MgTiP2O8 (C2/m)

This crystal was built from CaTiP2O8 (C2/m; itself a constructed crystal) by replacing Ca by Mg.

Structure relaxed by r2SCAN in the program VASP. Also run on that structure: the hybrid HSE06 (VASP). Relaxed separately: PBEsol (Quantum ESPRESSO) and the machine-learned potential MACE-MPA-0.

Computing times, on virtual CPUs of a shared AMD EPYC server
Method | k-points | One run
r2SCAN (VASP) | 6×6×4 | not given
PBEsol (Quantum ESPRESSO) | 6×6×4 | 2.1 min on 6 CPUs
Hartree-Fock (VASP) | 3×3×2 | not given
HSE06 (VASP) | 3×3×2 | not given
MACE-MPA-0 | n/a | under 1 s on 1 CPU
One run is the wall time to compute the 12-atom cell from scratch, at fixed geometry with those k-points, plus any analysis of its bands, orbitals and charges, which differs between methods.

The formation energy's elemental references include orthorhombic P.

The crystal is monoclinic (C2/m). Its primitive cell in extended XYZ format, in Å:
12
Lattice="-0.0102 -2.613 3.9306 -0.0102 2.613 3.9306 -6.387 0 0.1632" pbc="T T T"
O -3.54 0 1.937
O -2.867 0 6.087
O -6.046 0 2.1
O -0.362 0 5.924
O -1.744 -1.265 4.253
O -4.664 1.265 3.771
O -4.664 -1.265 3.771
O -1.744 1.265 4.253
P -4.771 0 2.86
P -1.637 0 5.164
Mg 0 0 0
Ti -3.194 0 0.082

Mg has 6 O at 1.97 to 2.22 Å; Ti has 6 O at 1.89 to 2.00 Å; P has 4 O at 1.48 to 1.56 Å.

Property | r2SCAN | HSE06 | PBEsol | MACE-MPA-0
Band gap (eV) | 2.36 | 3.68 | 2.04 | n/a
Formation energy (eV/atom) | −2.839 | n/a | −2.648 | −2.722
Volume per atom (Å³) | 10.93 | n/a | 11.06 | 11.48
Bulk modulus (GPa) | n/a | n/a | n/a | 74
Harmonic-mean electron mass (m_e) | 2.661 | n/a | 2.394 | n/a

In r2SCAN the gap is nearly direct; the valence edge is mainly O p; the conduction edge is mainly Ti d. Hartree-Fock typically makes a semiconductor's gap 5.9 eV too wide. Hartree-Fock in the program VASP disagrees on the band gap, giving 13.14 eV.

At 0 K, MACE-MPA-0 finds no imaginary vibration in a supercell of 48 atoms.